Relaxed structures: Rb2NaAs

Films of Rb2NaAs were cut with (10-10) or (11-20) faces. Each has the bulk's composition, and bare surfaces. Indices refer to the conventional cell of the ordered crystal (P63/mmc). The in-plane lattice was held at the bulk's, and all atoms relaxed.

The (10-10) surface of Rb2NaAs (P63/mmc), 9.3 Å film, relaxed in HSE06:
16
Lattice="5.4363 0 0 0 11.3816 0 0 0 20.782" pbc="T T F"
Rb 0 6.071 5.887
Rb 0 11.001 5.887
Na 2.718 2.845 6.507
As 0 2.845 6.717
Na 2.718 8.536 7.954
As 0 8.536 8.666
Rb 0 1.009 9.549
Rb 0 4.682 9.549
Rb 2.718 6.7 11.233
Rb 2.718 10.373 11.233
As 2.718 2.845 12.116
Na 0 2.845 12.828
As 2.718 8.536 14.065
Na 0 8.536 14.275
Rb 2.718 0.38 14.895
Rb 2.718 5.31 14.895

The (10-10) surface of Rb2NaAs (P63/mmc), 9.3 Å film, relaxed in PBEsol:
16
Lattice="5.3895 0 0 0 11.1488 0 0 0 20.782" pbc="T T F"
Rb 0 5.979 5.948
Rb 0 10.745 5.948
Na 2.695 2.787 6.598
As 0 2.787 6.773
Na 2.695 8.362 7.974
As 0 8.362 8.765
Rb 0 0.972 9.571
Rb 0 4.602 9.571
Rb 2.695 6.546 11.211
Rb 2.695 10.177 11.211
As 2.695 2.787 12.017
Na 0 2.787 12.808
As 2.695 8.362 14.009
Na 0 8.362 14.184
Rb 2.695 0.404 14.834
Rb 2.695 5.17 14.834

The (10-10) surface of Rb2NaAs (P63/mmc), 9.3 Å film, relaxed in r2SCAN:
16
Lattice="5.4249 0 0 0 11.2762 0 0 0 20.782" pbc="T T F"
Rb 0 6.036 5.887
Rb 0 10.878 5.887
Na 2.712 2.819 6.522
As 0 2.819 6.727
Na 2.712 8.457 7.978
As 0 8.457 8.713
Rb 0 0.989 9.567
Rb 0 4.649 9.567
Rb 2.712 6.627 11.215
Rb 2.712 10.287 11.215
As 2.712 2.819 12.069
Na 0 2.819 12.804
As 2.712 8.457 14.055
Na 0 8.457 14.26
Rb 2.712 0.398 14.895
Rb 2.712 5.24 14.895

The (11-20) surface of Rb2NaAs (P63/mmc), 10.8 Å film, relaxed in HSE06:
32
Lattice="11.3816 0 0 0 9.416 0 0 0 21.0873" pbc="T T F"
Rb 0.827 1.636 6.132
Rb 4.864 1.636 6.132
Rb 6.517 7.78 6.132
Rb 10.555 7.78 6.132
As 8.536 1.306 6.638
Na 8.536 4.155 6.602
Na 2.845 5.261 6.602
As 2.845 8.11 6.638
As 2.845 3.322 8.901
As 8.536 6.094 8.901
Na 2.845 0.303 9.038
Na 8.536 9.113 9.038
Rb 6.661 3.004 9.224
Rb 10.411 3.004 9.224
Rb 0.97 6.412 9.224
Rb 4.721 6.412 9.224
Rb 0.97 1.704 11.863
Rb 4.721 1.704 11.863
Rb 6.661 7.712 11.863
Rb 10.411 7.712 11.863
Na 8.536 4.405 12.049
Na 2.845 5.011 12.049
As 8.536 1.386 12.186
As 2.845 8.03 12.186
As 2.845 3.402 14.449
As 8.536 6.014 14.449
Na 2.845 0.553 14.485
Na 8.536 8.863 14.485
Rb 6.517 3.072 14.955
Rb 10.555 3.072 14.955
Rb 0.827 6.344 14.955
Rb 4.864 6.344 14.955

The (11-20) surface of Rb2NaAs (P63/mmc), 10.8 Å film, relaxed in PBEsol:
32
Lattice="11.1488 0 0 0 9.3348 0 0 0 21.0873" pbc="T T F"
Rb 0.803 1.627 6.189
Rb 4.771 1.627 6.189
Rb 6.377 7.708 6.189
Rb 10.346 7.708 6.189
Na 8.362 4.139 6.604
Na 2.787 5.196 6.604
As 8.362 1.29 6.681
As 2.787 8.045 6.681
As 2.787 3.291 8.938
As 8.362 6.044 8.938
Na 2.787 0.272 9.103
Na 8.362 9.063 9.103
Rb 6.507 2.987 9.23
Rb 10.217 2.987 9.23
Rb 0.932 6.348 9.23
Rb 4.642 6.348 9.23
Rb 0.932 1.68 11.857
Rb 4.642 1.68 11.857
Rb 6.507 7.655 11.857
Rb 10.217 7.655 11.857
Na 8.362 4.395 11.985
Na 2.787 4.939 11.985
As 8.362 1.377 12.149
As 2.787 7.958 12.149
As 2.787 3.378 14.406
As 8.362 5.957 14.406
Na 2.787 0.528 14.484
Na 8.362 8.807 14.484
Rb 6.377 3.041 14.898
Rb 10.346 3.041 14.898
Rb 0.803 6.294 14.898
Rb 4.771 6.294 14.898

The (11-20) surface of Rb2NaAs (P63/mmc), 10.8 Å film, relaxed in r2SCAN:
32
Lattice="11.2762 0 0 0 9.3962 0 0 0 21.0873" pbc="T T F"
Rb 0.811 1.631 6.144
Rb 4.827 1.631 6.144
Rb 6.449 7.766 6.144
Rb 10.465 7.766 6.144
Na 8.457 4.159 6.629
Na 2.819 5.237 6.629
As 8.457 1.312 6.665
As 2.819 8.084 6.665
As 2.819 3.303 8.926
As 8.457 6.094 8.926
Na 2.819 0.28 9.071
Na 8.457 9.116 9.071
Rb 6.582 3.004 9.237
Rb 10.333 3.004 9.237
Rb 0.944 6.392 9.237
Rb 4.695 6.392 9.237
Rb 0.944 1.694 11.85
Rb 4.695 1.694 11.85
Rb 6.582 7.702 11.85
Rb 10.333 7.702 11.85
Na 8.457 4.418 12.016
Na 2.819 4.978 12.016
As 8.457 1.396 12.161
As 2.819 8.001 12.161
As 2.819 3.386 14.423
As 8.457 6.01 14.423
Na 2.819 0.539 14.458
Na 8.457 8.857 14.458
Rb 6.449 3.068 14.943
Rb 10.465 3.068 14.943
Rb 0.811 6.329 14.943
Rb 4.827 6.329 14.943
